Relaxed point defects in GaTe (R-3m)

Each is one defect in a periodic cell, named by the atoms that it adds and removes. Nearby atoms may have rearranged, and its site needn't be the most stable one. Unless it was free, the lattice is the bulk crystal's, which may come from another functional.

One Ga vacancy (Ga23Te24, charge -1), relaxed in r2SCAN+rVV10:
47
Lattice="-8.1668 2.3575 -8.4213 -2.0417 -8.2514 -8.4213 -10.2085 1.1788 8.4213" pbc="T T T"
Te -10.192 -5.887 -10.893
Te -6.141 -5.887 -10.875
Te -12.276 -2.366 -10.948
Te -8.169 -2.388 -10.895
Ga -16.286 -4.751 -9.664
Ga -12.254 -4.71 -9.666
Ga -10.248 -1.216 -9.663
Ga -8.164 -4.714 -9.606
Ga -16.279 -4.697 -7.256
Ga -10.198 -1.238 -7.257
Ga -6.107 -1.243 -7.255
Ga -12.245 -4.71 -7.238
Ga -8.178 -4.727 -7.178
Ga -4.125 -4.664 -7.23
Ga -14.267 -1.168 -7.232
Te -3.925 -7.138 -6.39
Te -18.53 -3.622 -6.421
Te -8.149 0.177 -6.421
Te -14.271 -3.521 -5.959
Te -12.226 0.004 -6.009
Te -8.195 -7.08 -5.915
Te -10.226 -3.551 -5.926
Te -6.154 -3.545 -5.905
Te -14.261 -1.168 -2.567
Te -12.221 2.365 -2.556
Te -8.188 -4.716 -2.464
Te -10.189 -1.157 -2.543
Te -6.144 -1.194 -2.517
Te -12.259 -4.894 -2.066
Te -1.886 -1.09 -2.067
Te -16.491 2.429 -2.092
Ga -12.238 0.015 -1.291
Ga -14.296 -3.472 -1.219
Ga -10.218 -3.474 -1.223
Ga -6.143 -3.546 -1.243
Ga -16.287 -0.044 -1.245
Ga -8.167 -0.004 -1.236
Ga -4.134 -0.02 -1.219
Ga -12.252 0.005 1.14
Ga -10.164 -3.494 1.183
Ga -8.163 -0.004 1.192
Ga -4.13 0.038 1.189
Te -12.241 -2.325 2.421
Te -14.273 1.177 2.413
Te -10.222 1.175 2.424
Te -8.136 -2.349 2.472
Ga -10.203 1.175 8.39

One Ga vacancy (Ga23Te24, charge -3), relaxed in r2SCAN+rVV10:
47
Lattice="-8.1668 2.3575 -8.4213 -2.0417 -8.2514 -8.4213 -10.2085 1.1788 8.4213" pbc="T T T"
Te -10.181 -5.875 -10.883
Te -6.116 -5.896 -10.89
Te -12.269 -2.375 -10.898
Te -8.166 -2.349 -10.891
Ga -16.352 -4.776 -9.652
Ga -12.255 -4.723 -9.651
Ga -10.235 -1.145 -9.652
Ga -8.13 -4.693 -9.641
Ga -16.334 -4.677 -7.245
Ga -12.233 -4.72 -7.232
Ga -8.145 -4.713 -7.22
Ga -4.117 -4.737 -7.248
Ga -14.259 -1.167 -7.234
Ga -10.138 -1.201 -7.244
Ga -6.162 -1.211 -7.247
Te -18.428 -3.566 -6.167
Te -4.025 -7.083 -6.137
Te -8.146 0.043 -6.132
Te -8.19 -7.067 -5.97
Te -10.202 -3.567 -5.968
Te -14.26 -3.526 -5.982
Te -12.211 0.018 -6.028
Te -6.125 -3.546 -5.948
Te -14.285 -1.162 -2.534
Te -6.157 -1.185 -2.477
Te -10.207 -1.142 -2.509
Te -12.223 2.354 -2.506
Te -8.196 -4.727 -2.44
Te -2.005 -1.156 -2.351
Te -12.262 -4.765 -2.337
Te -16.392 2.38 -2.338
Ga -12.265 0.001 -1.255
Ga -14.25 -3.501 -1.239
Ga -10.273 -3.507 -1.235
Ga -6.148 -3.547 -1.23
Ga -16.294 0.029 -1.238
Ga -8.184 0.006 -1.231
Ga -4.073 -0.037 -1.231
Ga -10.174 -3.559 1.172
Ga -12.284 -0.018 1.169
Ga -8.163 0.003 1.187
Ga -4.06 0.063 1.177
Te -12.247 -2.364 2.415
Te -8.142 -2.345 2.438
Te -14.302 1.182 2.416
Te -10.235 1.161 2.419
Ga -10.211 1.177 8.393

One Ga vacancy (Ga23Te24, charge -2, atomic moments summing to 0.7 μB), relaxed in r2SCAN+rVV10:
47
Lattice="-8.1668 2.3575 -8.4213 -2.0417 -8.2514 -8.4213 -10.2085 1.1788 8.4213" pbc="T T T"
Te -10.183 -5.881 -10.889
Te -6.127 -5.889 -10.888
Te -12.28 -2.377 -10.933
Te -8.164 -2.371 -10.893
Ga -16.306 -4.765 -9.653
Ga -12.256 -4.719 -9.664
Ga -10.248 -1.194 -9.664
Ga -8.145 -4.705 -9.623
Ga -10.175 -1.232 -7.256
Ga -16.299 -4.686 -7.245
Ga -12.238 -4.716 -7.239
Ga -8.163 -4.722 -7.194
Ga -4.127 -4.693 -7.234
Ga -14.26 -1.164 -7.237
Ga -6.131 -1.237 -7.248
Te -3.974 -7.116 -6.287
Te -18.483 -3.594 -6.309
Te -8.152 0.118 -6.307
Te -14.257 -3.519 -5.972
Te -12.215 0.013 -6.023
Te -8.194 -7.074 -5.933
Te -10.218 -3.564 -5.943
Te -6.144 -3.549 -5.913
Te -14.268 -1.16 -2.561
Te -8.199 -4.727 -2.451
Te -6.155 -1.194 -2.503
Te -10.195 -1.147 -2.532
Te -12.219 2.359 -2.541
Te -12.264 -4.831 -2.164
Te -1.932 -1.12 -2.178
Te -16.444 2.408 -2.185
Ga -12.25 0.01 -1.277
Ga -6.151 -3.551 -1.243
Ga -14.283 -3.472 -1.226
Ga -10.239 -3.481 -1.223
Ga -16.284 -0.015 -1.239
Ga -8.175 0.001 -1.236
Ga -4.111 -0.028 -1.232
Ga -10.164 -3.515 1.185
Ga -12.27 -0.007 1.152
Ga -8.159 0.004 1.19
Ga -4.107 0.051 1.176
Te -12.246 -2.341 2.422
Te -14.286 1.178 2.417
Te -10.231 1.167 2.418
Te -8.13 -2.341 2.456
Ga -10.207 1.181 8.397

One Te vacancy (Ga24Te23, charge -2), loosely relaxed in r2SCAN+rVV10:
47
Lattice="-8.1668 2.3575 -8.4213 -2.0417 -8.2514 -8.4213 -10.2085 1.1788 8.4213" pbc="T T T"
Ga -10.203 -5.892 -15.653
Te -6.02 -5.995 -10.872
Te -12.182 -2.588 -10.842
Te -8.173 -2.612 -10.82
Ga -8.302 -5.189 -9.706
Ga -12.168 -5.108 -9.667
Ga -16.38 -4.717 -9.597
Ga -10.178 -1.341 -9.629
Ga -8.115 -4.772 -7.27
Ga -14.271 -1.163 -7.313
Ga -16.347 -4.696 -7.183
Ga -12.31 -4.728 -7.237
Ga -4.078 -4.73 -7.161
Ga -10.202 -1.246 -7.212
Ga -6.124 -1.209 -7.17
Te -10.197 -3.591 -5.973
Te -14.333 -3.469 -5.956
Te -12.235 -0.04 -5.976
Te -8.179 0.003 -5.968
Te -8.12 -7.097 -5.902
Te -4.072 -7.116 -5.946
Te -6.114 -3.554 -5.907
Te -18.394 -3.503 -5.949
Te -12.233 -4.704 -2.44
Te -8.188 -4.719 -2.442
Te -2.019 -1.309 -2.428
Te -14.293 -1.234 -2.404
Te -6.151 -1.127 -2.428
Te -16.358 2.265 -2.398
Te -12.366 2.319 -2.443
Te -10.07 -0.965 -2.272
Ga -6.063 -3.536 -1.31
Ga -8.231 1.47 -1.28
Ga -14.283 -3.589 -1.158
Ga -10.19 -3.415 -1.24
Ga -16.385 -0.137 -1.165
Ga -4.081 -0.112 -1.225
Ga -12.253 -0.017 -1.179
Ga -8.16 0.311 0.937
Ga -10.228 -3.506 1.168
Ga -12.242 0.04 1.244
Ga -4.093 -0.023 1.201
Te -8.152 -2.16 2.146
Te -12.247 -2.349 2.482
Te -14.318 1.198 2.488
Te -10.23 1.191 2.538
Ga -10.22 1.15 7.197

One Te vacancy (Ga24Te23, charge -4), loosely relaxed in r2SCAN+rVV10:
47
Lattice="-8.1668 2.3575 -8.4213 -2.0417 -8.2514 -8.4213 -10.2085 1.1788 8.4213" pbc="T T T"
Ga -10.188 -5.88 -15.592
Te -6.142 -5.876 -10.837
Te -12.246 -2.356 -10.83
Te -8.154 -2.364 -10.824
Ga -8.939 -5.18 -10.124
Ga -11.599 -5.094 -9.951
Ga -10.195 -1.224 -9.621
Ga -16.297 -4.715 -9.546
Ga -8.351 -4.818 -7.607
Ga -12.16 -4.756 -7.47
Ga -4.082 -4.705 -7.202
Ga -14.305 -1.199 -7.18
Ga -10.222 -1.24 -7.192
Ga -6.114 -1.174 -7.195
Ga -16.324 -4.696 -7.126
Te -6.239 -3.596 -6.131
Te -8.163 -7.057 -5.952
Te -14.224 -3.568 -5.978
Te -4.091 -7.08 -5.949
Te -10.198 -3.546 -5.935
Te -12.243 0.005 -5.945
Te -8.174 0.012 -5.942
Te -18.393 -3.554 -5.836
Te -12.21 -4.688 -2.388
Te -14.295 -1.165 -2.358
Te -2.019 -1.169 -2.369
Te -6.155 -1.146 -2.406
Te -16.302 2.407 -2.406
Te -8.137 -4.702 -2.349
Te -10.153 -1.158 -2.335
Te -12.213 2.38 -2.331
Ga -8.172 0.723 -1.43
Ga -14.331 -3.572 -1.191
Ga -6.05 -3.478 -1.173
Ga -16.398 0.025 -1.186
Ga -12.215 0.015 -1.161
Ga -4.117 0.034 -1.219
Ga -10.184 -3.499 -1.118
Ga -8.165 0.027 1.015
Ga -4.142 0.01 1.21
Ga -10.181 -3.551 1.303
Ga -12.19 0.024 1.263
Te -12.262 -2.36 2.508
Te -8.15 -2.351 2.496
Te -14.289 1.165 2.507
Te -10.185 1.182 2.505
Ga -10.194 1.201 7.254

One Te vacancy (Ga24Te23, charge -3, atomic moments summing to 0.6 μB), loosely relaxed in r2SCAN+rVV10:
47
Lattice="-8.1668 2.3575 -8.4213 -2.0417 -8.2514 -8.4213 -10.2085 1.1788 8.4213" pbc="T T T"
Ga -10.195 -5.9 -15.632
Te -12.162 -2.595 -10.86
Te -6.078 -5.986 -10.849
Te -8.153 -2.531 -10.82
Ga -8.411 -5.104 -9.726
Ga -12.091 -5.074 -9.624
Ga -16.348 -4.725 -9.572
Ga -10.191 -1.322 -9.626
Ga -8.092 -4.749 -7.291
Ga -14.286 -1.181 -7.301
Ga -16.341 -4.692 -7.151
Ga -12.346 -4.684 -7.208
Ga -4.07 -4.726 -7.167
Ga -10.202 -1.254 -7.204
Ga -6.106 -1.211 -7.142
Te -4.078 -7.118 -5.957
Te -10.191 -3.584 -5.956
Te -12.239 -0.035 -5.977
Te -8.138 -7.086 -5.929
Te -18.4 -3.526 -5.906
Te -6.079 -3.549 -5.88
Te -14.378 -3.444 -5.874
Te -8.178 -0.007 -5.949
Te -12.277 -4.754 -2.448
Te -8.182 -4.74 -2.415
Te -2.025 -1.29 -2.41
Te -14.289 -1.226 -2.373
Te -6.143 -1.219 -2.418
Te -16.337 2.278 -2.373
Te -12.33 2.318 -2.405
Te -10.053 -1.041 -2.237
Ga -8.243 1.457 -1.568
Ga -6.02 -3.587 -1.297
Ga -14.315 -3.607 -1.164
Ga -10.244 -3.474 -1.244
Ga -4.121 -0.111 -1.223
Ga -12.213 -0.033 -1.171
Ga -16.374 -0.112 -1.137
Ga -8.162 0.39 0.762
Ga -10.212 -3.542 1.166
Ga -12.221 0.043 1.249
Ga -4.116 -0.017 1.2
Te -8.158 -2.119 2.076
Te -12.232 -2.361 2.472
Te -14.296 1.195 2.508
Te -10.21 1.198 2.515
Ga -10.223 1.132 7.218

One interstitial Ga atom (Ga25Te24, charge +3), relaxed in r2SCAN+rVV10:
49
Lattice="-8.1668 2.3575 -8.4213 -2.0417 -8.2514 -8.4213 -10.2085 1.1788 8.4213" pbc="T T T"
Ga -10.151 -5.858 -15.507
Te -10.204 -5.889 -10.919
Te -6.134 -5.934 -10.898
Te -12.238 -2.337 -10.876
Te -8.206 -2.35 -10.878
Ga -16.325 -4.746 -9.662
Ga -12.251 -4.738 -9.692
Ga -8.168 -4.724 -9.652
Ga -10.221 -1.404 -9.448
Ga -8.219 -4.753 -7.214
Ga -4.208 -4.764 -7.229
Ga -16.311 -4.602 -7.221
Ga -12.255 -4.621 -7.25
Ga -6.208 -1.265 -7.218
Ga -14.256 -1.137 -7.188
Ga -10.206 -1.252 -7.046
Te -14.271 -3.504 -5.962
Te -4.086 -7.062 -5.927
Te -8.265 -7.046 -5.858
Te -10.226 -3.632 -5.863
Te -6.184 -3.578 -5.937
Te -18.308 -3.487 -5.872
Te -12.247 0.003 -5.885
Te -8.137 0.001 -5.919
Te -14.393 -1.246 -2.579
Te -10.151 -1.219 -2.588
Te -12.258 2.44 -2.585
Te -12.263 -4.73 -2.47
Te -6.113 -1.189 -2.487
Te -16.338 2.343 -2.452
Te -8.152 -4.718 -2.411
Te -2.032 -1.17 -1.799
Ga -12.274 -0.007 -1.62
Ga -10.227 -3.522 -1.264
Ga -8.181 0.003 -1.278
Ga -14.305 -3.552 -1.247
Ga -6.109 -3.521 -1.189
Ga -16.344 -0.021 -1.237
Ga -12.031 -6.95 -1.058
Ga -4.31 0.096 -1.047
Ga -12.275 0 0.759
Ga -10.105 -3.565 1.176
Ga -8.097 -0.046 1.165
Ga -4.166 0.03 1.358
Te -12.27 -2.279 2.184
Te -14.225 1.135 2.224
Te -10.319 1.123 2.206
Te -8.153 -2.343 2.468
Ga -12.293 -0.043 3.921

One interstitial Ga atom (Ga25Te24, charge -1), relaxed in r2SCAN+rVV10:
49
Lattice="-8.1668 2.3575 -8.4213 -2.0417 -8.2514 -8.4213 -10.2085 1.1788 8.4213" pbc="T T T"
Ga -10.191 -5.871 -15.654
Te -10.174 -5.914 -10.901
Te -6.098 -5.869 -10.919
Te -8.118 -2.369 -10.868
Te -12.194 -2.431 -10.781
Ga -16.267 -4.675 -9.7
Ga -8.166 -4.746 -9.641
Ga -10.15 -1.222 -9.583
Ga -12.152 -4.873 -9.521
Ga -4.023 -4.742 -7.27
Ga -16.304 -4.616 -7.275
Ga -6.115 -1.139 -7.258
Ga -14.362 -1.02 -7.287
Ga -8.207 -4.785 -7.216
Ga -10.186 -1.189 -7.181
Ga -12.291 -4.743 -7.084
Te -4.128 -7.104 -6.06
Te -6.09 -3.532 -6.077
Te -18.351 -3.502 -6.014
Te -14.325 -3.374 -6.016
Te -12.255 0.02 -6.013
Te -8.135 0.03 -5.981
Te -10.183 -3.54 -5.932
Te -8.144 -7.04 -5.84
Ga -3.962 -2.343 -4.317
Te -5.988 -1.253 -2.719
Te -8.087 -4.711 -2.605
Te -10.114 -1.163 -2.562
Te -12.189 -4.671 -2.459
Te -12.164 2.346 -2.452
Te -16.289 2.37 -2.487
Te -14.179 -1.124 -2.392
Te -2.016 -1.184 -2.341
Ga -10.074 -3.489 -1.31
Ga -6.106 -3.484 -1.288
Ga -4.168 0.008 -1.255
Ga -14.263 -3.517 -1.247
Ga -16.282 0.016 -1.236
Ga -12.029 0.005 -1.18
Ga -7.985 -0.096 -1.111
Ga -10.063 -3.516 1.096
Ga -4.226 0.005 1.166
Ga -12.081 0.038 1.25
Ga -8.4 0.327 1.297
Te -12.142 -2.419 2.371
Te -8.179 -2.242 2.446
Te -14.253 1.193 2.357
Te -10.461 1.356 2.877
Ga -10.117 1.233 7.202

One interstitial Ga atom (Ga25Te24, charge -3), loosely relaxed in r2SCAN+rVV10:
49
Lattice="-8.1668 2.3575 -8.4213 -2.0417 -8.2514 -8.4213 -10.2085 1.1788 8.4213" pbc="T T T"
Ga -10.241 -5.811 -15.662
Te -10.12 -5.828 -10.912
Te -12.288 -2.409 -10.911
Te -6.015 -5.801 -10.788
Te -8.027 -2.268 -10.775
Ga -10.241 -1.156 -9.758
Ga -12.298 -4.796 -9.671
Ga -8.107 -4.654 -9.612
Ga -16.304 -4.687 -9.352
Ga -14.346 -1.302 -7.251
Ga -10.286 -1.136 -7.348
Ga -15.442 -5.649 -7.241
Ga -12.201 -4.787 -7.23
Ga -7.992 -4.613 -7.213
Ga -3.927 -4.711 -7.035
Ga -6.085 -0.998 -6.994
Te -18.155 -3.575 -6.661
Te -8.131 -7.069 -6.116
Te -10.143 -3.488 -6.1
Te -12.329 -0.033 -6.055
Te -8.346 0.047 -6.065
Te -4.172 -7.148 -5.982
Te -14.199 -3.589 -5.93
Te -5.98 -3.451 -5.824
Te -4.926 0.626 -5.297
Ga -3.521 -1.846 -5.09
Te -10.189 -1.083 -2.689
Te -2.05 -1.15 -2.627
Te -12.232 2.348 -2.587
Te -12.256 -4.646 -2.462
Te -8.238 -4.737 -2.397
Te -6.171 -1.229 -2.435
Te -14.246 -1.123 -2.334
Te -16.284 2.4 -2.342
Ga -10.228 -3.329 -1.289
Ga -8.22 0.027 -1.293
Ga -4.083 -0.006 -1.31
Ga -6.165 -3.6 -1.225
Ga -14.194 -3.446 -1.051
Ga -12.084 0.076 -1.106
Ga -16.214 0.099 -1.01
Ga -10.319 -3.445 1.11
Ga -4.071 -0.056 1.102
Ga -8.169 -0.01 1.122
Ga -12.416 0.302 1.336
Te -8.174 -2.375 2.349
Te -10.066 1.159 2.491
Te -12.087 -2.999 2.937
Ga -10.239 1.22 7.19

One interstitial Ga atom (Ga25Te24, charge -2, atomic moments summing to 0.5 μB), loosely relaxed in r2SCAN+rVV10:
49
Lattice="-8.1668 2.3575 -8.4213 -2.0417 -8.2514 -8.4213 -10.2085 1.1788 8.4213" pbc="T T T"
Ga -10.294 -5.834 -15.713
Te -10.123 -5.842 -10.885
Te -12.308 -2.413 -10.892
Te -6.018 -5.813 -10.768
Te -8.032 -2.291 -10.743
Ga -10.255 -1.173 -9.756
Ga -12.289 -4.793 -9.652
Ga -8.111 -4.677 -9.582
Ga -16.327 -4.715 -9.367
Ga -10.31 -1.129 -7.345
Ga -15.542 -5.576 -7.205
Ga -12.166 -4.728 -7.214
Ga -8.033 -4.647 -7.181
Ga -14.358 -1.304 -7.205
Ga -3.953 -4.746 -7.046
Ga -6.108 -0.996 -7.006
Te -18.219 -3.565 -6.707
Te -8.118 -7.091 -6.077
Te -10.137 -3.455 -6.059
Te -8.361 0.047 -6.083
Te -4.176 -7.17 -5.972
Te -12.335 -0.046 -6.012
Te -14.208 -3.607 -5.914
Te -6.001 -3.45 -5.876
Te -4.91 0.576 -5.276
Te -2.094 -1.177 -2.652
Te -10.157 -1.099 -2.679
Te -12.237 2.366 -2.57
Te -12.245 -4.653 -2.48
Te -6.165 -1.251 -2.407
Te -16.283 2.389 -2.366
Te -8.242 -4.748 -2.346
Te -14.253 -1.141 -2.324
Ga -10.242 -3.343 -1.266
Ga -8.203 0.017 -1.266
Ga -4.092 -0.016 -1.289
Ga -6.163 -3.61 -1.177
Ga -12.08 0.049 -1.199
Ga -14.176 -3.475 -1.059
Ga -16.215 0.106 -1.014
Ga -10.33 -3.407 1.142
Ga -4.071 -0.081 1.126
Ga -8.145 -0.022 1.148
Ga -12.278 0.525 1.177
Te -8.188 -2.378 2.393
Te -10.03 1.202 2.49
Te -12.137 -3.026 2.962
Ga -13.45 -0.549 3.087
Ga -10.255 1.205 7.133

One interstitial Te atom (Ga24Te25, charge +2), relaxed in r2SCAN+rVV10:
49
Lattice="-8.1668 2.3575 -8.4213 -2.0417 -8.2514 -8.4213 -10.2085 1.1788 8.4213" pbc="T T T"
Ga -10.114 -5.835 -15.401
Te -10.314 -5.967 -11.065
Te -6.143 -5.97 -10.998
Te -8.238 -2.335 -10.971
Te -12.189 -2.293 -10.686
Ga -8.258 -4.774 -9.868
Ga -12.247 -4.835 -9.664
Ga -16.333 -4.742 -9.625
Ga -10.078 -1.122 -9.489
Ga -8.351 -4.828 -7.474
Ga -6.254 -1.236 -7.358
Ga -4.213 -4.797 -7.342
Ga -12.245 -4.69 -7.22
Ga -16.337 -4.6 -7.181
Ga -14.254 -1.169 -7.089
Ga -10.169 -1.184 -7.088
Te -6.364 -3.658 -6.274
Te -8.204 -7.043 -5.989
Te -10.201 -3.6 -5.977
Te -4.067 -7 -5.855
Te -14.256 -3.564 -5.926
Te -12.211 0.023 -5.887
Te -8.098 -0.023 -5.879
Te -18.268 -3.469 -5.774
Te -4.086 -2.359 -4.214
Te -14.332 -1.207 -2.534
Te -10.222 -1.225 -2.516
Te -12.284 2.379 -2.5
Te -12.208 -4.744 -2.435
Te -8.153 -4.703 -2.393
Te -16.338 2.422 -2.442
Te -6.03 -1.185 -2.264
Te -1.804 -1.06 -2.161
Ga -14.335 -3.584 -1.33
Ga -16.374 0.003 -1.338
Ga -12.283 -0.017 -1.339
Ga -10.239 -3.524 -1.199
Ga -8.285 0.042 -1.246
Ga -6.151 -3.569 -1.073
Ga -3.95 0.082 -1.085
Ga -12.069 -6.962 -0.953
Ga -12.227 0.027 1.066
Ga -10.09 -3.587 1.245
Ga -8.134 -0.012 1.197
Ga -4.042 0.041 1.324
Te -12.343 -2.354 2.264
Te -14.351 1.111 2.261
Te -10.226 1.162 2.387
Te -8.149 -2.316 2.505

One interstitial Te atom (Ga24Te25, charge -2), loosely relaxed in r2SCAN+rVV10:
49
Lattice="-8.1668 2.3575 -8.4213 -2.0417 -8.2514 -8.4213 -10.2085 1.1788 8.4213" pbc="T T T"
Ga -10.212 -5.903 -15.675
Te -14.313 -5.62 -11.242
Te -10.178 -5.875 -10.976
Te -12.309 -2.318 -10.81
Te -8.301 -2.332 -10.765
Te -6.212 -6.033 -10.735
Ga -16.249 -4.877 -9.655
Ga -12.297 -4.811 -9.73
Ga -8.218 -4.712 -9.621
Ga -10.314 -1.152 -9.563
Ga -12.292 -4.813 -7.283
Ga -16.333 -4.889 -7.227
Ga -8.235 -4.727 -7.22
Ga -4.098 -4.668 -7.231
Ga -14.33 -1.23 -7.151
Ga -10.297 -1.161 -7.162
Ga -6.062 -1.214 -7.24
Te -18.344 -3.517 -6.096
Te -8.262 -7.111 -6.037
Te -4.102 -7.101 -6.024
Te -14.317 -3.64 -5.987
Te -10.283 -3.566 -5.969
Te -6.191 -3.574 -5.96
Te -8.178 -0.015 -6.028
Te -12.327 -0.046 -5.828
Te -14.923 -1.534 -3.012
Te -10.013 -1.272 -2.819
Te -16.324 2.32 -2.453
Te -12.309 -4.671 -2.438
Te -6.093 -1.296 -2.399
Te -2.04 -1.167 -2.407
Te -8.292 -4.762 -2.257
Ga -14.367 -3.413 -1.263
Ga -16.238 -0.082 -1.263
Ga -8.21 -0.02 -1.347
Ga -10.332 -3.343 -1.236
Ga -6.198 -3.61 -1.131
Ga -4.126 -0.117 -1.13
Ga -10.907 0.786 -0.998
Te -13.129 -0.496 -0.442
Ga -8.29 -0.013 1.094
Ga -10.346 -3.447 1.192
Ga -4.124 -0.096 1.265
Ga -12.38 -0.091 1.935
Te -8.246 -2.333 2.408
Te -10.154 1.197 2.63
Te -12.319 -2.611 2.807
Te -14.525 1.226 2.811
Ga -10.174 1.208 7.189

One interstitial Te atom (Ga24Te25, charge -4), loosely relaxed in r2SCAN+rVV10:
49
Lattice="-8.1668 2.3575 -8.4213 -2.0417 -8.2514 -8.4213 -10.2085 1.1788 8.4213" pbc="T T T"
Ga -10.162 -5.792 -15.707
Te -6.314 -5.974 -11.161
Te -14.31 -5.426 -11.196
Te -10.227 -5.799 -10.787
Te -12.272 -2.239 -10.776
Te -8.06 -2.354 -10.74
Ga -16.311 -4.598 -9.682
Ga -8.036 -4.75 -9.616
Ga -12.346 -4.644 -9.647
Ga -10.159 -1.114 -9.64
Ga -4.098 -6.205 -9.389
Ga -16.209 -4.896 -7.281
Ga -5.854 -1.257 -7.262
Ga -10.106 -1.115 -7.258
Ga -12.278 -4.713 -7.227
Ga -8.032 -4.713 -7.194
Ga -14.293 -1.13 -7.208
Ga -3.909 -4.571 -6.369
Te -18.248 -3.57 -6.088
Te -10.156 -3.494 -6.098
Te -8.011 0.042 -6.132
Te -8.161 -7.083 -5.997
Te -14.286 -3.501 -5.973
Te -12.18 0.057 -6.041
Te -4.024 -7.191 -5.828
Te -6.234 -3.455 -5.675
Te -14.336 -0.673 -3.153
Te -12.103 -4.764 -2.8
Te -10.447 -1.01 -2.537
Te -6.261 -1.169 -2.375
Te -2.05 -1.122 -2.438
Te -16.339 2.377 -2.37
Te -8.468 -4.499 -2.092
Ga -12.588 0.449 -1.364
Ga -12.222 -6.908 -1.281
Ga -16.061 -0.059 -1.291
Ga -4.155 0.073 -1.27
Ga -6.26 -3.519 -1.17
Ga -8.389 0.017 -1.229
Ga -11.242 -3.036 -0.965
Te -13.946 -2.428 -0.323
Ga -11.881 -0.422 1.032
Ga -8.264 0.097 1.185
Ga -4.024 0.091 1.16
Ga -10.424 -3.441 1.299
Te -8.254 -2.301 2.346
Te -14.04 1.04 2.433
Te -10.117 1.326 2.582
Te -12.004 -2.608 3.276

One interstitial Te atom (Ga24Te25, charge +1, atomic moments summing to 1.8 μB), relaxed in r2SCAN+rVV10:
49
Lattice="-8.1668 2.3575 -8.4213 -2.0417 -8.2514 -8.4213 -10.2085 1.1788 8.4213" pbc="T T T"
Ga -10.16 -5.873 -15.519
Te -6.151 -5.946 -10.952
Te -10.277 -5.936 -10.917
Te -8.227 -2.352 -10.948
Te -12.245 -2.425 -10.638
Ga -16.314 -4.657 -9.734
Ga -8.209 -4.738 -9.75
Ga -12.266 -4.862 -9.533
Ga -10.15 -1.211 -9.507
Ga -8.295 -4.797 -7.332
Ga -4.084 -4.788 -7.34
Ga -16.322 -4.571 -7.314
Ga -6.182 -1.149 -7.34
Ga -12.262 -4.773 -7.113
Ga -14.294 -1.179 -7.125
Ga -10.171 -1.195 -7.107
Te -6.192 -3.578 -6.214
Te -8.201 -7.056 -5.931
Te -4.054 -7.027 -5.9
Te -10.201 -3.582 -5.925
Te -18.305 -3.495 -5.922
Te -14.298 -3.549 -5.928
Te -12.232 0.005 -5.922
Te -8.107 -0.009 -5.901
Te -4.083 -2.358 -4.213
Te -8.105 -4.674 -2.591
Te -12.213 -4.732 -2.49
Te -14.311 -1.189 -2.499
Te -10.2 -1.179 -2.521
Te -16.335 2.401 -2.494
Te -12.244 2.363 -2.506
Te -6.183 -1.145 -2.218
Te -1.976 -1.14 -2.214
Ga -14.309 -3.574 -1.319
Ga -10.15 -3.542 -1.312
Ga -16.373 0.012 -1.319
Ga -12.247 -0.004 -1.303
Ga -12.122 -6.994 -1.094
Ga -6.192 -3.573 -1.106
Ga -8.307 0.049 -1.111
Ga -4.081 0.071 -1.085
Ga -10.069 -3.591 1.107
Ga -12.187 0.032 1.1
Ga -8.22 0.003 1.308
Ga -4.068 0.032 1.316
Te -12.19 -2.395 2.214
Te -14.297 1.245 2.215
Te -8.175 -2.363 2.513
Te -10.27 1.134 2.579

One interstitial Te atom (Ga24Te25, charge -3, atomic moments summing to 0.6 μB), loosely relaxed in r2SCAN+rVV10:
49
Lattice="-8.1668 2.3575 -8.4213 -2.0417 -8.2514 -8.4213 -10.2085 1.1788 8.4213" pbc="T T T"
Ga -10.19 -5.792 -15.675
Te -6.307 -5.974 -11.142
Te -14.288 -5.541 -11.028
Te -12.234 -2.271 -10.863
Te -10.211 -5.84 -10.77
Te -8.101 -2.373 -10.846
Ga -10.155 -1.146 -9.666
Ga -8.037 -4.734 -9.622
Ga -16.352 -4.602 -9.647
Ga -12.278 -4.612 -9.628
Ga -4.116 -6.245 -9.374
Ga -5.956 -1.283 -7.294
Ga -10.126 -1.143 -7.273
Ga -16.284 -4.754 -7.24
Ga -12.243 -4.68 -7.221
Ga -8.033 -4.712 -7.191
Ga -14.225 -1.15 -7.237
Ga -3.885 -4.555 -6.354
Te -8.057 0.031 -6.117
Te -18.326 -3.496 -6.003
Te -14.264 -3.496 -5.96
Te -10.139 -3.502 -6.046
Te -12.154 0.06 -6.034
Te -8.158 -7.065 -5.937
Te -4.02 -7.154 -5.763
Te -6.226 -3.454 -5.675
Te -14.289 -0.643 -3.074
Te -12.128 -4.814 -2.842
Te -10.367 -1.08 -2.479
Te -6.214 -1.202 -2.409
Te -2.059 -1.135 -2.422
Te -16.364 2.384 -2.357
Te -8.405 -4.547 -2.163
Ga -12.422 0.302 -1.392
Ga -12.254 -6.913 -1.255
Ga -16.143 -0.059 -1.324
Ga -6.21 -3.558 -1.208
Ga -8.277 -0.015 -1.209
Ga -4.158 0.066 -1.248
Ga -11.254 -3.157 -1.005
Te -13.941 -2.488 -0.334
Ga -12.216 -0.137 1.109
Ga -10.354 -3.472 1.239
Ga -8.183 0.057 1.197
Ga -4.021 0.121 1.191
Te -8.185 -2.35 2.33
Te -14.215 1.159 2.443
Te -10.184 1.25 2.443
Te -11.94 -2.255 3.051
